Computed properties of Ag4InSn2Sb (Pmm2)

This crystal was built from Au4In3Sb (Pmm2; itself a constructed crystal) by replacing 66.7% of the In by Sn in an ordered pattern, then replacing Au by Ag.

Method
Our DFT code relaxed the cell in r2SCAN, with our DFT code's soft PAW datasets, plane waves to 500 eV, Gaussian smearing of 0.1 eV. A copy was also relaxed with PBEsol (our DFT code) and the machine-learned potential PET-OMat-S.

Computing times, on virtual CPUs of a shared AMD EPYC server
Method | k-points | One run
r2SCAN (our DFT code) | 10×10×4 | 3.4 min on 1 CPU
r2SCAN (VASP) | 10×10×4 | not given
PBEsol (our DFT code) | 10×10×4 | 1.8 min on 1 CPU
SCAN+rVV10 (VASP) | 10×10×4 | not given
r2SCAN+rVV10 (our DFT code) | 10×10×4 | 1.9 min on 1 CPU
HSE06 (our DFT code) | 8×8×3 | 98 s on 6 CPUs
PET-OMat-S | n/a | under 1 s on 1 CPU
One run is the wall time to compute the 8-atom cell from scratch, at fixed geometry with those k-points, plus any analysis of its bands, orbitals and charges, which differs between methods.

The cell's proportions changed by 25% as it relaxed. A machine-learned potential finds that this structure, once disturbed, distorts and gains at least 5 meV per atom. The density of states is a broadened average over interpolated bands, and can be 20% or more from the value at the Fermi level itself.

Structure
{"space_group": "Pmm2 (No. 25)", "abc_angstrom": [3.625, 4.538, 10.717], "angles": [90, 90, 90], "sites": [["Sn", "1a", 0, 0, 0.7336], ["In", "1b", 0, 0.5, 0.445], ["Sn", "1c", 0.5, 0, 0.2442], ["Sb", "1d", 0.5, 0.5, 0.947], ["Ag", "1a", 0, 0, 0.0059], ["Ag", "1b", 0, 0.5, 0.1771], ["Ag", "1c", 0.5, 0, 0.5099], ["Ag", "1d", 0.5, 0.5, 0.6741]]}

Stability
At 0 K, PBEsol finds no imaginary vibration at the zone centre, though PET-OMat-S finds it unstable, with imaginary vibration in a supercell of 64 atoms (down to 38i cm⁻¹). In r2SCAN it is unstable against its elements.

Properties
Property | Method and value
Formation energy (eV/atom) | r2SCAN gives 0.110, PBEsol gives 0.016, PET-OMat-S gives 0.026
Volume per atom (Å³) | r2SCAN gives 22.04, PBEsol gives 21.22, PET-OMat-S gives 22.58
Bulk modulus (GPa) | PET-OMat-S gives 58
Density of states at E_F (states/eV per atom) | r2SCAN gives 0.36, PBEsol gives 0.35

It has no band gap in r2SCAN. It has none in HSE06 either.